Relaxed structures from a DFT study of these cases:
- a 2-atom Mo cluster on bare AlN(10-10)
- a single Mo adatom on bare AlN(10-10)
- a 3-atom Mo cluster on bare AlN(10-10)
- a 4-atom Mo cluster on bare AlN(10-10)
- a 5-atom Mo cluster on bare AlN(10-10)
- a 6-atom Mo cluster on bare AlN(10-10)

They can include metastable forms and reference structures, such as a clean host or a free molecule. Learned potentials proposed many of the starting structures, and made any amorphous part.

A slab (Al48Mo6N48), relaxed in r2SCAN+rVV10 with the first 48 atoms held:
102
Lattice="10.556 0 0 -4.6852 8.7729 0 0 0 27.4" pbc="T T F"
N 8.3 0.931 2
N 0.482 2.393 2
N 3.22 3.856 2
N 5.958 5.318 2
N -1.861 6.78 2
N 0.877 8.242 2
Al 1.306 0.851 2.201
Al 4.044 2.313 2.201
Al 6.782 3.775 2.201
Al -1.037 5.237 2.201
Al 1.701 6.699 2.201
Al 4.439 8.161 2.201
Al 6.656 0.716 2.763
N 3.024 0.928 2.84
Al -1.162 2.178 2.763
N 5.762 2.39 2.84
Al 1.576 3.64 2.763
N -2.057 3.853 2.84
Al 4.313 5.102 2.763
N 0.681 5.315 2.84
Al -3.505 6.564 2.763
N 3.419 6.777 2.84
Al -0.767 8.026 2.763
N -4.399 8.239 2.84
N 6.92 0.221 4.64
N -0.898 1.683 4.64
N 1.84 3.146 4.64
N 4.577 4.608 4.64
N -3.241 6.07 4.64
N -0.503 7.532 4.64
Al -0.01 0.019 4.68
Al 2.728 1.482 4.68
Al 5.466 2.944 4.68
Al -2.352 4.406 4.68
Al 0.386 5.868 4.68
Al 3.124 7.33 4.68
Al 5.277 0.003 5.512
N 1.644 0.218 5.535
Al 8.015 1.465 5.512
N 4.381 1.681 5.535
Al 0.197 2.927 5.512
N 7.119 3.143 5.535
Al 2.935 4.389 5.512
N -0.699 4.605 5.535
Al 5.672 5.852 5.512
N 2.039 6.067 5.535
Al -2.146 7.314 5.512
N 4.776 7.529 5.535
Al 1.361 0.742 7.336
N 8.29 0.958 7.342
Al 4.105 2.208 7.334
N 0.473 2.414 7.319
Al 6.835 3.657 7.349
N 3.21 3.876 7.309
Al -0.988 5.124 7.324
N 5.948 5.341 7.331
Al 1.765 6.595 7.324
N -1.873 6.801 7.321
Al 4.5 8.051 7.347
N 0.866 8.264 7.321
Al 6.629 0.739 8.207
N 3.016 0.951 8.2
Al -1.156 2.216 8.22
N 5.736 2.406 8.243
Al 1.565 3.672 8.199
N -2.07 3.878 8.222
Al 4.286 5.123 8.197
N 0.667 5.34 8.165
Al -3.51 6.6 8.209
N 3.398 6.802 8.226
Al -0.786 8.06 8.194
N -4.407 8.267 8.232
Al 0.374 5.856 9.938
N 6.92 0.201 10.042
Al 2.742 1.461 9.994
N 1.879 3.132 9.967
N 4.586 4.577 9.998
N -3.221 6.059 10.043
N -0.505 7.526 9.991
N -0.862 1.671 10.053
Al 5.495 2.919 10.092
Al 8.189 4.362 10.053
Al 3.16 7.313 10.064
Al 5.851 8.75 10.074
Al 7.976 1.567 10.688
Al 5.612 5.93 10.691
N -0.662 4.565 10.764
N 2.005 6.036 10.794
N 1.665 0.196 10.859
N 4.381 1.632 10.931
N 7.135 3.117 10.882
Al 2.946 4.367 10.925
Al -2.123 7.318 10.924
N 4.787 7.493 10.878
Al 0.58 8.743 10.912
Al 0.277 2.92 10.953
Mo -0.432 4.991 12.73
Mo 1.722 0.895 12.825
Mo 3.606 1.979 12.846
Mo 1.562 5.982 12.771
Mo 1.172 3.261 13.589
Mo 3.26 4.335 13.552

A slab (Al48Mo6N48, net moment 1 μB), relaxed in r2SCAN+rVV10 with the first 48 atoms held:
102
Lattice="10.556 0 0 -4.6852 8.7729 0 0 0 27.4" pbc="T T F"
N 8.3 0.931 2
N 0.482 2.393 2
N 3.22 3.856 2
N 5.958 5.318 2
N -1.861 6.78 2
N 0.877 8.242 2
Al 1.306 0.851 2.201
Al 4.044 2.313 2.201
Al 6.782 3.775 2.201
Al -1.037 5.237 2.201
Al 1.701 6.699 2.201
Al 4.439 8.161 2.201
Al 6.656 0.716 2.763
N 3.024 0.928 2.84
Al -1.162 2.178 2.763
N 5.762 2.39 2.84
Al 1.576 3.64 2.763
N -2.057 3.853 2.84
Al 4.313 5.102 2.763
N 0.681 5.315 2.84
Al -3.505 6.564 2.763
N 3.419 6.777 2.84
Al -0.767 8.026 2.763
N -4.399 8.239 2.84
N 6.92 0.221 4.64
N -0.898 1.683 4.64
N 1.84 3.146 4.64
N 4.577 4.608 4.64
N -3.241 6.07 4.64
N -0.503 7.532 4.64
Al -0.01 0.019 4.68
Al 2.728 1.482 4.68
Al 5.466 2.944 4.68
Al -2.352 4.406 4.68
Al 0.386 5.868 4.68
Al 3.124 7.33 4.68
Al 5.277 0.003 5.512
N 1.644 0.218 5.535
Al 8.015 1.465 5.512
N 4.381 1.681 5.535
Al 0.197 2.927 5.512
N 7.119 3.143 5.535
Al 2.935 4.389 5.512
N -0.699 4.605 5.535
Al 5.672 5.852 5.512
N 2.039 6.067 5.535
Al -2.146 7.314 5.512
N 4.776 7.529 5.535
Al 1.367 0.747 7.334
N 8.29 0.952 7.319
N 0.472 2.414 7.31
Al 6.83 3.661 7.325
N 3.21 3.878 7.333
Al -0.973 5.132 7.326
N 5.945 5.339 7.322
Al 1.761 6.589 7.345
N -1.869 6.802 7.318
Al 4.493 8.053 7.335
N 0.867 8.269 7.342
Al 4.098 2.194 7.35
Al 6.661 0.754 8.22
N 2.998 0.944 8.243
Al -1.174 2.209 8.2
N 5.748 2.417 8.224
Al 1.547 3.66 8.199
N 8.484 3.876 8.166
Al 4.308 5.136 8.208
N 0.662 5.34 8.224
Al -3.519 6.6 8.191
N 3.412 6.803 8.23
Al -0.794 8.05 8.21
N -4.408 8.262 8.199
Al 8.197 4.389 9.942
Al 0.007 0.005 9.992
N -0.864 1.674 9.969
N 1.848 3.114 10
N -3.231 6.064 9.982
N -0.506 7.515 10.042
N 6.955 0.209 10.052
Al 2.755 1.454 10.095
Al 5.452 2.894 10.058
N 4.599 4.595 10.053
Al 0.419 5.854 10.061
Al 3.108 7.286 10.068
Al 5.236 0.103 10.691
Al 2.87 4.467 10.691
N 7.15 3.103 10.78
N -0.728 4.578 10.788
N 1.638 0.17 10.93
N 4.394 1.654 10.886
Al 0.208 2.905 10.935
Al 5.71 5.866 10.885
N 2.048 6.032 10.876
Al -2.154 7.277 10.939
N 4.798 7.497 10.854
Al 8.094 1.456 10.96
Mo 7.391 3.524 12.749
Mo 0.845 0.525 12.838
Mo -1.185 4.52 12.769
Mo 4.811 8.252 12.785
Mo 8.994 1.86 13.639
Mo 0.527 2.886 13.58

A slab (Al48Mo6N48, net moment 2 μB), relaxed in r2SCAN+rVV10 with the first 48 atoms held:
102
Lattice="10.556 0 0 -4.6852 8.7729 0 0 0 27.4" pbc="T T F"
N 8.3 0.931 2
N 0.482 2.393 2
N 3.22 3.856 2
N 5.958 5.318 2
N -1.861 6.78 2
N 0.877 8.242 2
Al 1.306 0.851 2.201
Al 4.044 2.313 2.201
Al 6.782 3.775 2.201
Al -1.037 5.237 2.201
Al 1.701 6.699 2.201
Al 4.439 8.161 2.201
Al 6.656 0.716 2.763
N 3.024 0.928 2.84
Al -1.162 2.178 2.763
N 5.762 2.39 2.84
Al 1.576 3.64 2.763
N -2.057 3.853 2.84
Al 4.313 5.102 2.763
N 0.681 5.315 2.84
Al -3.505 6.564 2.763
N 3.419 6.777 2.84
Al -0.767 8.026 2.763
N -4.399 8.239 2.84
N 6.92 0.221 4.64
N -0.898 1.683 4.64
N 1.84 3.146 4.64
N 4.577 4.608 4.64
N -3.241 6.07 4.64
N -0.503 7.532 4.64
Al -0.01 0.019 4.68
Al 2.728 1.482 4.68
Al 5.466 2.944 4.68
Al -2.352 4.406 4.68
Al 0.386 5.868 4.68
Al 3.124 7.33 4.68
Al 5.277 0.003 5.512
N 1.644 0.218 5.535
Al 8.015 1.465 5.512
N 4.381 1.681 5.535
Al 0.197 2.927 5.512
N 7.119 3.143 5.535
Al 2.935 4.389 5.512
N -0.699 4.605 5.535
Al 5.672 5.852 5.512
N 2.039 6.067 5.535
Al -2.146 7.314 5.512
N 4.776 7.529 5.535
Al 1.369 0.741 7.347
N 8.291 0.954 7.319
Al 4.099 2.205 7.337
N 0.473 2.42 7.343
Al 6.841 3.671 7.336
N 3.211 3.876 7.319
Al -0.984 5.118 7.349
N 5.947 5.338 7.31
Al 1.75 6.585 7.323
N -1.871 6.802 7.332
Al 4.503 8.057 7.324
N 0.864 8.263 7.32
Al 6.637 0.752 8.188
N 3.019 0.956 8.234
Al 9.367 2.202 8.208
N 5.751 2.414 8.207
Al 1.583 3.677 8.221
N 8.473 3.868 8.245
Al 4.302 5.133 8.202
N 0.668 5.339 8.219
Al 7.023 6.584 8.199
N 3.405 6.801 8.161
Al -0.773 8.06 8.206
N 6.138 8.265 8.223
Al 3.117 7.317 9.934
N 6.923 0.217 9.978
N 9.654 1.665 10.047
Al 5.481 2.925 10.007
N 4.61 4.596 9.973
Al 0.371 5.818 10.049
N 7.322 6.039 10.002
N -0.484 7.516 10.042
Al 0.027 0.005 10.059
Al 2.721 1.436 10.077
N 1.88 3.132 10.055
Al -2.326 4.38 10.098
Al 0.16 3.029 10.689
Al -2.208 7.391 10.691
N 2.072 6.03 10.76
N 4.746 7.506 10.781
N 1.653 0.182 10.876
Al 7.994 1.44 10.908
N 4.41 1.637 10.88
N 7.116 3.098 10.946
N -0.683 4.578 10.88
Al 5.678 5.837 10.933
Al 0.629 8.768 10.898
Al 3.012 4.388 10.967
Mo 2.307 6.478 12.721
Mo 4.391 2.468 12.785
Mo 6.286 3.518 12.842
Mo 4.283 7.477 12.766
Mo 5.979 5.869 13.579
Mo 3.872 4.835 13.653

A slab (Al48Mo6N48), relaxed in r2SCAN+rVV10 with the first 48 atoms held:
102
Lattice="10.556 0 0 -4.6852 8.7729 0 0 0 27.4" pbc="T T F"
N 8.3 0.931 2
N 0.482 2.393 2
N 3.22 3.856 2
N 5.958 5.318 2
N -1.861 6.78 2
N 0.877 8.242 2
Al 1.306 0.851 2.201
Al 4.044 2.313 2.201
Al 6.782 3.775 2.201
Al -1.037 5.237 2.201
Al 1.701 6.699 2.201
Al 4.439 8.161 2.201
Al 6.656 0.716 2.763
N 3.024 0.928 2.84
Al -1.162 2.178 2.763
N 5.762 2.39 2.84
Al 1.576 3.64 2.763
N -2.057 3.853 2.84
Al 4.313 5.102 2.763
N 0.681 5.315 2.84
Al -3.505 6.564 2.763
N 3.419 6.777 2.84
Al -0.767 8.026 2.763
N -4.399 8.239 2.84
N 6.92 0.221 4.64
N -0.898 1.683 4.64
N 1.84 3.146 4.64
N 4.577 4.608 4.64
N -3.241 6.07 4.64
N -0.503 7.532 4.64
Al -0.01 0.019 4.68
Al 2.728 1.482 4.68
Al 5.466 2.944 4.68
Al -2.352 4.406 4.68
Al 0.386 5.868 4.68
Al 3.124 7.33 4.68
Al 5.277 0.003 5.512
N 1.644 0.218 5.535
Al 8.015 1.465 5.512
N 4.381 1.681 5.535
Al 0.197 2.927 5.512
N 7.119 3.143 5.535
Al 2.935 4.389 5.512
N -0.699 4.605 5.535
Al 5.672 5.852 5.512
N 2.039 6.067 5.535
Al -2.146 7.314 5.512
N 4.776 7.529 5.535
Al 1.365 0.747 7.331
N 8.282 0.949 7.328
N 0.467 2.411 7.32
Al 6.838 3.66 7.34
N 3.204 3.875 7.333
Al -0.975 5.128 7.336
N 5.946 5.337 7.311
N -1.858 6.804 7.293
Al 4.485 8.051 7.332
N 0.873 8.268 7.333
Al 4.111 2.199 7.352
Al 1.76 6.586 7.352
Al 6.649 0.741 8.232
N 3.001 0.954 8.223
Al 9.378 2.2 8.197
N 5.763 2.413 8.246
Al 1.544 3.655 8.208
N -2.063 3.863 8.21
Al 4.302 5.139 8.191
N 0.663 5.327 8.23
Al -3.508 6.613 8.15
N 3.407 6.814 8.245
Al -0.788 8.054 8.192
N 6.134 8.272 8.193
N -3.174 6.067 9.886
N 9.643 1.67 10.007
N 1.823 3.11 10.045
Al -2.34 4.386 10.004
N 4.593 4.571 9.998
N -0.483 7.503 9.974
Al 5.84 8.759 10
N 6.94 0.223 10.104
Al 2.764 1.456 10.064
Al 5.466 2.894 10.097
Al 0.431 5.849 10.069
Al 3.135 7.294 10.112
Al 2.889 4.476 10.672
Al 5.746 5.847 10.745
Al 5.196 0.062 10.768
N 1.63 0.173 10.821
N 4.385 1.648 10.878
Al 7.999 1.563 10.885
Al 0.171 2.896 10.943
N -0.687 4.574 10.909
N 2.061 6.029 10.881
Al -2.111 7.262 10.901
N 4.829 7.46 10.872
N 7.112 3.189 10.971
Mo 7.007 4.607 12.811
Mo -1.422 5.18 12.759
Mo -3.302 8.75 12.822
Mo 5.52 7.372 12.912
Mo -1.36 7.487 13.591
Mo -3.335 6.471 14.441

A slab (Al48Mo6N48, net moment 2 μB), relaxed in PBEsol with the first 48 atoms held:
102
Lattice="10.556 0 0 -4.6852 8.7729 0 0 0 27.4" pbc="T T F"
N 8.3 0.931 2
N 0.482 2.393 2
N 3.22 3.856 2
N 5.958 5.318 2
N -1.861 6.78 2
N 0.877 8.242 2
Al 1.306 0.851 2.201
Al 4.044 2.313 2.201
Al 6.782 3.775 2.201
Al -1.037 5.237 2.201
Al 1.701 6.699 2.201
Al 4.439 8.161 2.201
Al 6.656 0.716 2.763
N 3.024 0.928 2.84
Al -1.162 2.178 2.763
N 5.762 2.39 2.84
Al 1.576 3.64 2.763
N -2.057 3.853 2.84
Al 4.313 5.102 2.763
N 0.681 5.315 2.84
Al -3.505 6.564 2.763
N 3.419 6.777 2.84
Al -0.767 8.026 2.763
N -4.399 8.239 2.84
N 6.92 0.221 4.64
N -0.898 1.683 4.64
N 1.84 3.146 4.64
N 4.577 4.608 4.64
N -3.241 6.07 4.64
N -0.503 7.532 4.64
Al -0.01 0.019 4.68
Al 2.728 1.482 4.68
Al 5.466 2.944 4.68
Al -2.352 4.406 4.68
Al 0.386 5.868 4.68
Al 3.124 7.33 4.68
Al 5.277 0.003 5.512
N 1.644 0.218 5.535
Al 8.015 1.465 5.512
N 4.381 1.681 5.535
Al 0.197 2.927 5.512
N 7.119 3.143 5.535
Al 2.935 4.389 5.512
N -0.699 4.605 5.535
Al 5.672 5.852 5.512
N 2.039 6.067 5.535
Al -2.146 7.314 5.512
N 4.776 7.529 5.535
Al 1.361 0.741 7.341
Al 4.106 2.208 7.339
N 0.47 2.413 7.322
N 3.209 3.877 7.312
Al -0.989 5.124 7.33
N 5.949 5.341 7.338
Al 1.764 6.595 7.33
N -1.873 6.804 7.327
N 0.869 8.266 7.322
N 8.288 0.96 7.351
Al 6.837 3.653 7.357
Al 4.499 8.051 7.353
Al 6.627 0.734 8.232
N 3.013 0.953 8.212
Al -1.156 2.213 8.236
Al 1.563 3.672 8.204
N -2.069 3.881 8.239
Al 4.286 5.123 8.206
N 0.664 5.34 8.176
Al -3.509 6.595 8.219
N 3.398 6.804 8.238
Al -0.778 8.063 8.201
N -4.406 8.266 8.246
N 5.736 2.405 8.255
Al 2.747 1.467 10.011
N 1.87 3.138 9.973
N 4.587 4.572 10.006
Al 0.377 5.848 9.958
N -0.487 7.53 9.993
N 6.905 0.199 10.072
N -0.859 1.671 10.074
Al 5.498 2.91 10.108
Al 8.194 4.349 10.078
N -3.213 6.056 10.07
Al 3.159 7.316 10.079
Al 5.846 8.742 10.088
Al 7.972 1.562 10.711
Al 5.608 5.925 10.709
N -0.665 4.561 10.815
N 2.012 6.032 10.81
N 1.667 0.179 10.89
N 7.131 3.119 10.918
Al 2.953 4.346 10.946
Al -2.096 7.324 10.89
N 4.784 7.493 10.909
N 4.374 1.64 10.952
Al 0.292 2.908 10.991
Al 0.576 8.724 11.017
Mo 1.678 1.019 12.765
Mo 3.589 2.009 12.837
Mo -0.384 4.966 12.768
Mo 1.585 5.98 12.767
Mo 3.294 4.369 13.576
Mo 1.213 3.349 13.654

A slab (Al48Mo6N48, net moment 1 μB), relaxed in rev-vdW-DF2 with the first 48 atoms held:
102
Lattice="10.556 0 0 -4.6852 8.7729 0 0 0 27.4" pbc="T T F"
N 8.3 0.931 2
N 0.482 2.393 2
N 3.22 3.856 2
N 5.958 5.318 2
N -1.861 6.78 2
N 0.877 8.242 2
Al 1.306 0.851 2.201
Al 4.044 2.313 2.201
Al 6.782 3.775 2.201
Al -1.037 5.237 2.201
Al 1.701 6.699 2.201
Al 4.439 8.161 2.201
Al 6.656 0.716 2.763
N 3.024 0.928 2.84
Al -1.162 2.178 2.763
N 5.762 2.39 2.84
Al 1.576 3.64 2.763
N -2.057 3.853 2.84
Al 4.313 5.102 2.763
N 0.681 5.315 2.84
Al -3.505 6.564 2.763
N 3.419 6.777 2.84
Al -0.767 8.026 2.763
N -4.399 8.239 2.84
N 6.92 0.221 4.64
N -0.898 1.683 4.64
N 1.84 3.146 4.64
N 4.577 4.608 4.64
N -3.241 6.07 4.64
N -0.503 7.532 4.64
Al -0.01 0.019 4.68
Al 2.728 1.482 4.68
Al 5.466 2.944 4.68
Al -2.352 4.406 4.68
Al 0.386 5.868 4.68
Al 3.124 7.33 4.68
Al 5.277 0.003 5.512
N 1.644 0.218 5.535
Al 8.015 1.465 5.512
N 4.381 1.681 5.535
Al 0.197 2.927 5.512
N 7.119 3.143 5.535
Al 2.935 4.389 5.512
N -0.699 4.605 5.535
Al 5.672 5.852 5.512
N 2.039 6.067 5.535
Al -2.146 7.314 5.512
N 4.776 7.529 5.535
Al 1.362 0.74 7.347
Al 4.106 2.207 7.346
N 0.471 2.414 7.329
N 3.21 3.878 7.32
Al -0.989 5.122 7.335
N 5.948 5.342 7.344
Al 1.766 6.594 7.336
N -1.874 6.803 7.333
N 0.868 8.266 7.329
N 8.289 0.959 7.354
Al 6.837 3.654 7.363
Al 4.501 8.05 7.359
Al 6.628 0.736 8.238
N 3.014 0.953 8.226
Al -1.156 2.212 8.246
Al 1.565 3.669 8.22
Al 4.288 5.121 8.222
N 0.665 5.338 8.185
Al -3.508 6.596 8.234
N 3.399 6.803 8.249
Al -0.78 8.061 8.217
N 5.735 2.407 8.27
N -2.069 3.88 8.251
N -4.406 8.267 8.258
Al 2.748 1.462 10.029
N 1.873 3.137 9.999
N 4.585 4.573 10.032
Al 0.375 5.85 9.966
N -0.493 7.53 10.015
N 6.911 0.202 10.08
N -0.858 1.672 10.089
Al 5.495 2.909 10.13
Al 8.192 4.352 10.093
N -3.216 6.058 10.088
Al 3.158 7.317 10.092
Al 5.852 8.744 10.107
Al 7.977 1.558 10.743
Al 5.611 5.923 10.745
N -0.663 4.564 10.828
N 2.007 6.036 10.825
N 1.669 0.186 10.916
N 7.132 3.117 10.937
Al -2.097 7.317 10.947
N 4.783 7.494 10.925
N 4.374 1.635 10.983
Al 0.288 2.911 11.015
Al 2.947 4.358 10.975
Al 0.585 8.724 11.023
Mo 1.674 1 12.826
Mo -0.424 5.007 12.792
Mo 1.553 6.031 12.798
Mo 3.583 2.01 12.887
Mo 3.27 4.398 13.625
Mo 1.191 3.375 13.712

A slab (Al48Mo6N48, net moment 2 μB), relaxed in PBEsol with the first 48 atoms held:
102
Lattice="10.556 0 0 -4.6852 8.7729 0 0 0 27.4" pbc="T T F"
N 8.3 0.931 2
N 0.482 2.393 2
N 3.22 3.856 2
N 5.958 5.318 2
N -1.861 6.78 2
N 0.877 8.242 2
Al 1.306 0.851 2.201
Al 4.044 2.313 2.201
Al 6.782 3.775 2.201
Al -1.037 5.237 2.201
Al 1.701 6.699 2.201
Al 4.439 8.161 2.201
Al 6.656 0.716 2.763
N 3.024 0.928 2.84
Al -1.162 2.178 2.763
N 5.762 2.39 2.84
Al 1.576 3.64 2.763
N -2.057 3.853 2.84
Al 4.313 5.102 2.763
N 0.681 5.315 2.84
Al -3.505 6.564 2.763
N 3.419 6.777 2.84
Al -0.767 8.026 2.763
N -4.399 8.239 2.84
N 6.92 0.221 4.64
N -0.898 1.683 4.64
N 1.84 3.146 4.64
N 4.577 4.608 4.64
N -3.241 6.07 4.64
N -0.503 7.532 4.64
Al -0.01 0.019 4.68
Al 2.728 1.482 4.68
Al 5.466 2.944 4.68
Al -2.352 4.406 4.68
Al 0.386 5.868 4.68
Al 3.124 7.33 4.68
Al 5.277 0.003 5.512
N 1.644 0.218 5.535
Al 8.015 1.465 5.512
N 4.381 1.681 5.535
Al 0.197 2.927 5.512
N 7.119 3.143 5.535
Al 2.935 4.389 5.512
N -0.699 4.605 5.535
Al 5.672 5.852 5.512
N 2.039 6.067 5.535
Al -2.146 7.314 5.512
N 4.776 7.529 5.535
Al 1.365 0.746 7.337
N 8.277 0.952 7.342
N 0.468 2.412 7.323
Al 6.838 3.656 7.343
N 3.205 3.881 7.342
Al -0.973 5.128 7.339
N 5.942 5.336 7.317
N -1.862 6.805 7.296
Al 4.483 8.052 7.341
N 0.875 8.266 7.331
Al 4.11 2.203 7.355
Al 1.767 6.584 7.359
Al 6.639 0.728 8.249
N 3.002 0.959 8.227
Al -1.167 2.197 8.213
Al 1.545 3.651 8.227
N 8.493 3.859 8.213
Al 4.304 5.14 8.215
N 0.668 5.326 8.233
Al -3.514 6.615 8.157
Al -0.787 8.058 8.194
N 6.128 8.276 8.21
N 5.762 2.41 8.258
N 3.41 6.819 8.273
N -3.186 6.066 9.895
N 9.656 1.671 10.04
Al -2.343 4.392 9.999
N 4.596 4.573 10.031
N -0.48 7.499 9.96
Al 5.849 8.75 10.03
N 6.925 0.206 10.141
Al 2.769 1.463 10.07
Al 5.45 2.886 10.103
N 1.808 3.11 10.063
Al 0.445 5.857 10.064
Al 3.149 7.284 10.151
Al 2.882 4.465 10.702
N 1.649 0.167 10.823
Al 7.983 1.575 10.805
Al 5.769 5.818 10.81
Al 5.165 0.032 10.858
N 4.38 1.651 10.909
N -0.698 4.601 10.892
N 2.06 6.029 10.916
Al -2.094 7.234 10.895
N 4.849 7.454 10.945
N 7.109 3.182 10.973
Al 0.186 2.881 11.064
Mo 7.116 4.428 12.816
Mo -1.328 5.054 12.751
Mo -3.199 8.748 12.806
Mo 5.587 7.416 12.939
Mo -1.228 7.394 13.472
Mo -3.233 6.386 14.272

A slab (Al48Mo6N48, net moment 2 μB), relaxed in rev-vdW-DF2 with the first 48 atoms held:
102
Lattice="10.556 0 0 -4.6852 8.7729 0 0 0 27.4" pbc="T T F"
N 8.3 0.931 2
N 0.482 2.393 2
N 3.22 3.856 2
N 5.958 5.318 2
N -1.861 6.78 2
N 0.877 8.242 2
Al 1.306 0.851 2.201
Al 4.044 2.313 2.201
Al 6.782 3.775 2.201
Al -1.037 5.237 2.201
Al 1.701 6.699 2.201
Al 4.439 8.161 2.201
Al 6.656 0.716 2.763
N 3.024 0.928 2.84
Al -1.162 2.178 2.763
N 5.762 2.39 2.84
Al 1.576 3.64 2.763
N -2.057 3.853 2.84
Al 4.313 5.102 2.763
N 0.681 5.315 2.84
Al -3.505 6.564 2.763
N 3.419 6.777 2.84
Al -0.767 8.026 2.763
N -4.399 8.239 2.84
N 6.92 0.221 4.64
N -0.898 1.683 4.64
N 1.84 3.146 4.64
N 4.577 4.608 4.64
N -3.241 6.07 4.64
N -0.503 7.532 4.64
Al -0.01 0.019 4.68
Al 2.728 1.482 4.68
Al 5.466 2.944 4.68
Al -2.352 4.406 4.68
Al 0.386 5.868 4.68
Al 3.124 7.33 4.68
Al 5.277 0.003 5.512
N 1.644 0.218 5.535
Al 8.015 1.465 5.512
N 4.381 1.681 5.535
Al 0.197 2.927 5.512
N 7.119 3.143 5.535
Al 2.935 4.389 5.512
N -0.699 4.605 5.535
Al 5.672 5.852 5.512
N 2.039 6.067 5.535
Al -2.146 7.314 5.512
N 4.776 7.529 5.535
Al 1.366 0.745 7.343
N 8.278 0.952 7.346
N 0.469 2.413 7.33
Al 6.838 3.656 7.349
N 3.204 3.881 7.347
Al -0.973 5.129 7.345
N 5.943 5.337 7.324
N -1.863 6.805 7.304
Al 4.484 8.051 7.347
N 0.874 8.266 7.337
Al 4.109 2.202 7.36
Al 1.766 6.583 7.365
N 3.002 0.959 8.241
Al -1.166 2.199 8.225
Al 1.545 3.653 8.24
N -2.062 3.861 8.226
Al 4.304 5.139 8.226
N 0.665 5.328 8.247
Al -3.513 6.612 8.176
Al -0.786 8.056 8.209
N 6.13 8.275 8.221
Al 6.639 0.73 8.256
N 5.76 2.411 8.268
N 3.409 6.819 8.282
N -3.186 6.066 9.925
Al -2.34 4.39 10.018
N 4.596 4.576 10.047
N -0.479 7.502 9.985
Al 5.849 8.753 10.041
N 6.926 0.205 10.149
Al 2.764 1.464 10.087
N 9.656 1.673 10.057
Al 5.452 2.888 10.12
N 1.81 3.113 10.079
Al 0.441 5.854 10.087
Al 3.147 7.284 10.164
Al 2.886 4.461 10.738
N 1.644 0.17 10.847
Al 7.984 1.568 10.833
Al 5.764 5.822 10.841
Al 5.173 0.035 10.881
N 4.379 1.651 10.925
N -0.703 4.601 10.926
N 2.06 6.028 10.935
Al -2.096 7.247 10.922
N 7.113 3.178 10.988
N 4.846 7.459 10.956
Al 0.19 2.883 11.089
Mo -1.344 5.058 12.808
Mo -3.226 8.769 12.85
Mo 7.091 4.43 12.87
Mo 5.548 7.434 12.982
Mo -1.246 7.408 13.532
Mo -3.269 6.397 14.34
